Relaxed structures from a DFT study of ClF3 adsorbed on bare C54-TiSi2(001)

They can include metastable forms and reference structures, such as a clean host or a free molecule. Learned potentials proposed many of the starting structures, and made any amorphous part.

A slab (ClF3Si64Ti32), relaxed in r2SCAN+rVV10 with the first 48 atoms held:
100
Lattice="12.5473 0 0 -1.763 12.492 0 0 0 27" pbc="T T F"
Si 4.962 0.254 5
Ti 2.242 0.781 5
Si 12.07 1.307 5
Si 9.447 1.816 5
Ti 6.727 2.342 5
Si 4.008 2.869 5
Si 1.384 3.377 5
Ti 11.212 3.904 5
Si 8.493 4.43 5
Si 5.869 4.939 5
Ti 3.15 5.465 5
Si 0.43 5.992 5
Si 10.354 6.5 5
Ti 7.635 7.027 5
Si 4.915 7.553 5
Si 2.292 8.062 5
Ti -0.428 8.588 5
Si 9.4 9.115 5
Si 6.776 9.623 5
Ti 4.057 10.15 5
Si 1.337 10.676 5
Si -1.286 11.184 5
Ti 8.542 11.711 5
Si 5.822 12.238 5
Ti 0 0 7.127
Si 9.828 0.527 7.127
Si 7.204 1.035 7.127
Ti 4.485 1.562 7.127
Si 1.765 2.088 7.127
Si 11.689 2.596 7.127
Ti 8.97 3.123 7.127
Si 6.25 3.65 7.127
Si 3.627 4.158 7.127
Ti 0.907 4.684 7.127
Si 10.735 5.211 7.127
Si 8.112 5.719 7.127
Ti 5.392 6.246 7.127
Si 2.673 6.773 7.127
Si 0.049 7.281 7.127
Ti 9.877 7.808 7.127
Si 7.157 8.334 7.127
Si 4.534 8.842 7.127
Ti 1.815 9.369 7.127
Si -0.905 9.896 7.127
Si 9.019 10.404 7.127
Ti 6.299 10.931 7.127
Si 3.58 11.457 7.127
Si 0.956 11.965 7.127
Si 3.683 0.478 9.198
Ti 11.663 6.237 9.213
Ti 3.62 7.8 9.236
Si 5.401 9.864 9.237
Ti 6.256 0.015 9.348
Si 0.73 1.212 9.29
Ti 10.716 1.562 9.338
Si 8.027 2.087 9.274
Si 5.416 2.63 9.272
Si 9.894 4.155 9.259
Ti 7.163 4.703 9.284
Si 4.44 5.25 9.279
Si 1.829 5.718 9.255
Si 8.944 6.765 9.264
Si 6.329 7.295 9.254
Si 0.875 8.332 9.259
Si 10.822 8.795 9.306
Ti 8.107 9.349 9.272
Si 2.756 10.323 9.262
Si 9.975 11.378 9.33
Si 7.221 11.956 9.276
Ti 2.705 3.107 9.351
Si -0.02 3.68 9.357
Ti 0.053 10.941 9.36
Si 2.203 0.719 11.037
Si 7.639 3.268 11.35
Si 5.003 11.001 11.318
Ti 2.392 11.621 11.343
Si 9.195 12.45 11.321
Si 5.559 1.505 11.398
Si 10.195 3.021 11.36
Ti 5.05 4.04 11.407
Si 2.307 4.658 11.386
Si -0.513 5.059 11.407
Ti 9.361 5.434 11.404
Si 6.695 6.147 11.359
Si 4.034 6.594 11.438
Ti 1.317 7.02 11.406
Si 11.196 7.432 11.399
Si 8.57 7.924 11.362
Ti 5.85 8.594 11.408
Si 3.117 9.019 11.421
Si 0.568 9.498 11.357
Si 7.493 10.671 11.381
Ti 8.438 0.762 11.561
Ti 10.261 9.951 11.594
Ti 0.457 2.636 11.871
Si 3.154 2.578 12.09
Cl 12.121 0.462 13.071
F 8.347 0.717 13.352
F 10.414 9.942 13.383
F 0.299 3.136 13.594

A slab (ClF3Si64Ti32), relaxed in r2SCAN+rVV10 with the first 48 atoms held:
100
Lattice="12.5473 0 0 -1.763 12.492 0 0 0 27" pbc="T T F"
Si 4.962 0.254 5
Ti 2.242 0.781 5
Si 12.07 1.307 5
Si 9.447 1.816 5
Ti 6.727 2.342 5
Si 4.008 2.869 5
Si 1.384 3.377 5
Ti 11.212 3.904 5
Si 8.493 4.43 5
Si 5.869 4.939 5
Ti 3.15 5.465 5
Si 0.43 5.992 5
Si 10.354 6.5 5
Ti 7.635 7.027 5
Si 4.915 7.553 5
Si 2.292 8.062 5
Ti -0.428 8.588 5
Si 9.4 9.115 5
Si 6.776 9.623 5
Ti 4.057 10.15 5
Si 1.337 10.676 5
Si -1.286 11.184 5
Ti 8.542 11.711 5
Si 5.822 12.238 5
Ti 0 0 7.127
Si 9.828 0.527 7.127
Si 7.204 1.035 7.127
Ti 4.485 1.562 7.127
Si 1.765 2.088 7.127
Si 11.689 2.596 7.127
Ti 8.97 3.123 7.127
Si 6.25 3.65 7.127
Si 3.627 4.158 7.127
Ti 0.907 4.684 7.127
Si 10.735 5.211 7.127
Si 8.112 5.719 7.127
Ti 5.392 6.246 7.127
Si 2.673 6.773 7.127
Si 0.049 7.281 7.127
Ti 9.877 7.808 7.127
Si 7.157 8.334 7.127
Si 4.534 8.842 7.127
Ti 1.815 9.369 7.127
Si -0.905 9.896 7.127
Si 9.019 10.404 7.127
Ti 6.299 10.931 7.127
Si 3.58 11.457 7.127
Si 0.956 11.965 7.127
Ti 10.751 1.566 9.243
Ti 7.197 4.682 9.242
Si 8.969 6.733 9.247
Si 7.193 12.003 9.25
Si 3.589 0.469 9.259
Si 0.938 1.03 9.263
Si 8.019 2.132 9.288
Si 5.391 2.617 9.271
Ti 2.683 3.134 9.344
Si -0.017 3.634 9.257
Si 9.915 4.116 9.289
Si 4.464 5.211 9.274
Si 1.826 5.745 9.287
Si 6.324 7.244 9.324
Ti 3.609 7.809 9.263
Si 0.904 8.331 9.29
Si 10.793 8.854 9.25
Ti 8.101 9.368 9.349
Si 5.4 9.853 9.278
Si 2.727 10.417 9.28
Ti 0.002 10.935 9.274
Si 9.837 11.508 9.284
Ti 4.521 12.49 9.319
Ti -0.88 6.241 9.358
Si 3.163 1.616 11.298
Si 4.089 6.431 11.32
Si 8.569 7.83 11.349
Si 3.102 9.187 11.343
Ti 8.446 0.817 11.401
Si 5.75 1.467 11.359
Ti 0.475 2.317 11.383
Si 10.305 2.779 11.442
Si 7.609 3.448 11.428
Si -0.295 4.755 11.377
Ti 9.462 5.416 11.393
Si 11.113 7.739 11.363
Si 0.494 9.564 11.36
Ti 10.282 10.183 11.372
Si 7.629 10.911 11.362
Si 5.064 11.036 11.358
Si -0.584 12.279 11.367
Si 11.164 0.381 11.466
Ti 4.89 3.906 11.469
Si 2.255 4.552 11.483
Si 6.727 5.845 11.465
Ti 1.379 7.042 11.575
Ti 5.863 8.549 11.602
Ti 2.275 11.67 11.607
F 3.158 4.048 12.904
F 6.004 8.532 13.39
F 2.316 11.72 13.398
Cl 1.237 6.991 13.829

A slab (ClF3Si64Ti32), relaxed in rev-vdW-DF2 with the first 48 atoms held:
100
Lattice="12.6175 0 0 -1.7729 12.5619 0 0 0 27.1512" pbc="T T F"
Si 4.99 0.255 5.028
Ti 2.255 0.785 5.028
Si 12.138 1.314 5.028
Si 9.5 1.826 5.028
Ti 6.765 2.355 5.028
Si 4.03 2.885 5.028
Si 1.392 3.396 5.028
Ti 11.275 3.926 5.028
Si 8.541 4.455 5.028
Si 5.902 4.967 5.028
Ti 3.168 5.496 5.028
Si 0.432 6.026 5.028
Si 10.412 6.536 5.028
Ti 7.678 7.066 5.028
Si 4.942 7.595 5.028
Si 2.305 8.107 5.028
Ti -0.43 8.636 5.028
Si 9.453 9.166 5.028
Si 6.814 9.677 5.028
Ti 4.08 10.207 5.028
Si 1.344 10.736 5.028
Si -1.293 11.247 5.028
Ti 8.59 11.777 5.028
Si 5.855 12.306 5.028
Ti 0 0 7.167
Si 9.883 0.53 7.167
Si 7.244 1.041 7.167
Ti 4.51 1.571 7.167
Si 1.775 2.1 7.167
Si 11.755 2.611 7.167
Ti 9.02 3.141 7.167
Si 6.285 3.67 7.167
Si 3.647 4.181 7.167
Ti 0.912 4.71 7.167
Si 10.795 5.24 7.167
Si 8.157 5.751 7.167
Ti 5.422 6.281 7.167
Si 2.688 6.811 7.167
Si 0.049 7.322 7.167
Ti 9.932 7.852 7.167
Si 7.197 8.381 7.167
Si 4.559 8.892 7.167
Ti 1.825 9.421 7.167
Si -0.91 9.951 7.167
Si 9.069 10.462 7.167
Ti 6.334 10.992 7.167
Si 3.6 11.521 7.167
Si 0.961 12.032 7.167
Si 3.603 0.504 9.293
Si 8.125 2.071 9.325
Si 5.419 2.632 9.336
Si 0.004 3.646 9.335
Si 9.917 4.21 9.327
Si 1.817 5.776 9.293
Si 6.347 7.338 9.304
Ti 3.613 7.861 9.3
Si 0.88 8.409 9.328
Si 10.853 8.899 9.309
Ti 8.134 9.422 9.307
Si 5.415 9.942 9.309
Si 2.768 10.433 9.329
Ti 0.035 10.984 9.307
Si 9.921 11.506 9.305
Si 0.925 1.019 9.365
Ti 10.825 1.56 9.363
Ti 2.711 3.141 9.399
Ti 7.214 4.722 9.365
Si 4.496 5.272 9.371
Ti -0.882 6.282 9.354
Si 9.001 6.818 9.362
Si 7.264 12.025 9.361
Ti 4.531 12.559 9.351
Si 11.361 0.108 11.408
Si 5.784 1.419 11.43
Si 3.206 1.621 11.406
Si 10.316 3.016 11.415
Si 7.722 3.264 11.413
Si 2.244 4.67 11.407
Si -0.346 4.864 11.433
Si 6.663 6.171 11.409
Ti 1.338 7.086 11.443
Si 11.22 7.724 11.417
Si 5.044 11.12 11.416
Ti 2.314 11.757 11.442
Si 4.063 6.636 11.506
Si 8.6 8.124 11.467
Ti 5.882 8.644 11.464
Si 3.132 9.136 11.484
Si 0.529 9.692 11.477
Ti 10.385 10.199 11.462
Si 7.664 10.719 11.467
Si -0.423 12.235 11.493
Ti 0.462 2.338 11.649
Ti 4.963 3.941 11.615
Ti 8.573 0.786 11.66
Ti 9.463 5.495 11.659
F 0.572 2.311 13.447
F 8.617 0.712 13.46
F 9.411 5.57 13.459
Cl 4.849 3.961 13.862

A slab (ClF3Si64Ti32), relaxed in vdW-DF2 with the first 48 atoms held:
100
Lattice="12.8861 0 0 -1.8106 12.8293 0 0 0 27.729" pbc="T T F"
Si 5.096 0.261 5.135
Ti 2.303 0.802 5.135
Si 12.396 1.342 5.135
Si 9.702 1.865 5.135
Ti 6.909 2.405 5.135
Si 4.116 2.946 5.135
Si 1.421 3.468 5.135
Ti 11.515 4.009 5.135
Si 8.722 4.55 5.135
Si 6.028 5.072 5.135
Ti 3.235 5.613 5.135
Si 0.442 6.154 5.135
Si 10.634 6.676 5.135
Ti 7.841 7.217 5.135
Si 5.048 7.757 5.135
Si 2.354 8.28 5.135
Ti -0.44 8.82 5.135
Si 9.654 9.361 5.135
Si 6.959 9.883 5.135
Ti 4.166 10.424 5.135
Si 1.373 10.964 5.135
Si -1.321 11.486 5.135
Ti 8.773 12.027 5.135
Si 5.979 12.568 5.135
Ti 0 0 7.319
Si 10.093 0.541 7.319
Si 7.399 1.063 7.319
Ti 4.606 1.604 7.319
Si 1.813 2.144 7.319
Si 12.005 2.666 7.319
Ti 9.212 3.207 7.319
Si 6.419 3.749 7.319
Si 3.725 4.27 7.319
Ti 0.931 4.811 7.319
Si 11.025 5.352 7.319
Si 8.331 5.873 7.319
Ti 5.538 6.415 7.319
Si 2.745 6.956 7.319
Si 0.05 7.478 7.319
Ti 10.144 8.019 7.319
Si 7.35 8.559 7.319
Si 4.656 9.081 7.319
Ti 1.864 9.622 7.319
Si -0.929 10.163 7.319
Si 9.262 10.685 7.319
Ti 6.469 11.226 7.319
Si 3.677 11.766 7.319
Si 0.982 12.288 7.319
Si 1.757 5.94 9.45
Si 3.594 0.587 9.533
Si 1.026 1.115 9.483
Ti 11.089 1.569 9.526
Si 8.325 2.125 9.518
Si 5.548 2.667 9.513
Si 10.16 4.244 9.512
Ti 7.404 4.814 9.524
Si 4.752 5.273 9.463
Ti -0.902 6.405 9.531
Si 9.197 6.928 9.515
Si 6.443 7.456 9.517
Si 0.916 8.627 9.485
Si 11.063 9.05 9.494
Ti 8.291 9.626 9.528
Si 5.507 10.155 9.5
Si 2.792 10.665 9.511
Si 10.044 11.741 9.492
Ti 4.62 12.819 9.543
Ti 2.765 3.227 9.569
Si 0.034 3.752 9.574
Ti 3.693 8.01 9.587
Ti -0.027 11.284 9.595
Si 7.438 12.346 9.581
Si 3.243 5.51 11.28
Si 12.812 0.042 11.409
Si 5.933 1.472 11.626
Si 10.648 3.065 11.598
Si 8 3.372 11.593
Si 6.815 6.295 11.632
Ti 1.326 7.261 11.641
Si 11.361 7.832 11.618
Si 8.766 8.117 11.623
Ti 6.043 8.817 11.649
Ti 2.371 12.097 11.634
Si 3.385 1.806 11.664
Si -0.181 5.007 11.688
Si 3.058 9.557 11.727
Si 0.385 9.672 11.715
Ti 10.555 10.323 11.663
Si 7.941 11.188 11.688
Si 5.318 11.33 11.65
Ti 9.693 5.569 11.844
Ti 8.633 0.841 11.913
Ti 0.487 2.482 11.895
Ti 5.25 3.967 11.874
Si 3.907 7.521 12.533
Si -0.094 11.78 12.601
F 8.814 0.852 13.732
F 0.792 2.446 13.694
F 9.707 5.62 13.676
Cl 5.135 4.108 14.146

A slab (ClF3Si64Ti32), relaxed in optB88-vdW with the first 48 atoms held:
100
Lattice="12.6778 0 0 -1.7814 12.6219 0 0 0 27.2808" pbc="T T F"
Si 5.014 0.257 5.052
Ti 2.265 0.789 5.052
Si 12.195 1.321 5.052
Si 9.545 1.835 5.052
Ti 6.797 2.366 5.052
Si 4.05 2.899 5.052
Si 1.398 3.412 5.052
Ti 11.329 3.945 5.052
Si 8.581 4.476 5.052
Si 5.93 4.99 5.052
Ti 3.183 5.522 5.052
Si 0.434 6.054 5.052
Si 10.462 6.568 5.052
Ti 7.714 7.1 5.052
Si 4.966 7.632 5.052
Si 2.316 8.146 5.052
Ti -0.433 8.677 5.052
Si 9.498 9.21 5.052
Si 6.847 9.723 5.052
Ti 4.099 10.256 5.052
Si 1.351 10.787 5.052
Si -1.299 11.3 5.052
Ti 8.631 11.833 5.052
Si 5.883 12.365 5.052
Ti 0 0 7.201
Si 9.93 0.532 7.201
Si 7.279 1.046 7.201
Ti 4.532 1.578 7.201
Si 1.783 2.11 7.201
Si 11.811 2.623 7.201
Ti 9.063 3.156 7.201
Si 6.315 3.688 7.201
Si 3.665 4.201 7.201
Ti 0.916 4.733 7.201
Si 10.847 5.265 7.201
Si 8.196 5.779 7.201
Ti 5.448 6.311 7.201
Si 2.701 6.843 7.201
Si 0.049 7.357 7.201
Ti 9.98 7.889 7.201
Si 7.231 8.421 7.201
Si 4.581 8.934 7.201
Ti 1.834 9.466 7.201
Si -0.914 9.999 7.201
Si 9.113 10.512 7.201
Ti 6.364 11.045 7.201
Si 3.617 11.576 7.201
Si 0.966 12.089 7.201
Si 3.621 0.507 9.333
Si 1.826 5.805 9.331
Si 6.377 7.369 9.345
Ti 3.629 7.902 9.331
Si 10.902 8.939 9.347
Si 5.443 9.991 9.346
Ti 0.036 11.033 9.336
Si 9.97 11.566 9.345
Ti 6.329 0.002 9.403
Si 0.932 1.014 9.414
Ti 10.879 1.566 9.403
Si 8.162 2.086 9.364
Si 5.436 2.652 9.374
Ti 2.724 3.155 9.448
Si 0.012 3.658 9.373
Si 9.966 4.225 9.366
Ti 7.246 4.746 9.405
Si 4.517 5.307 9.42
Ti -0.881 6.307 9.407
Si 9.049 6.839 9.394
Si 0.884 8.458 9.374
Ti 8.173 9.468 9.36
Si 2.781 10.474 9.374
Si 7.293 12.095 9.393
Si 11.432 0.109 11.454
Si 5.796 1.457 11.474
Si 3.213 1.61 11.455
Si 10.366 3.033 11.457
Si 7.766 3.279 11.454
Si 2.266 4.711 11.455
Si -0.328 4.858 11.478
Si 6.674 6.198 11.456
Ti 1.336 7.122 11.479
Si 11.274 7.781 11.464
Si 8.66 8.105 11.493
Ti 5.925 8.686 11.496
Si 3.154 9.152 11.548
Si 0.524 9.77 11.541
Ti 10.419 10.247 11.493
Si 7.679 10.828 11.494
Si 5.066 11.153 11.463
Ti 2.333 11.81 11.479
Si 4.064 6.731 11.579
Si -0.41 12.237 11.561
Ti 8.609 0.8 11.7
Ti 0.466 2.341 11.691
Ti 4.985 3.968 11.661
Ti 9.514 5.511 11.699
F 8.635 0.732 13.504
F 0.58 2.299 13.492
F 9.483 5.581 13.502
Cl 4.872 4.012 13.913

The free adsorbate (ClF3), relaxed in optB88-vdW:
4
ClF3
Cl 0.41 -0.119 -0.043
F 0.826 0.974 1.246
F -1.161 0.337 0.122
F -0.076 -1.191 -1.325
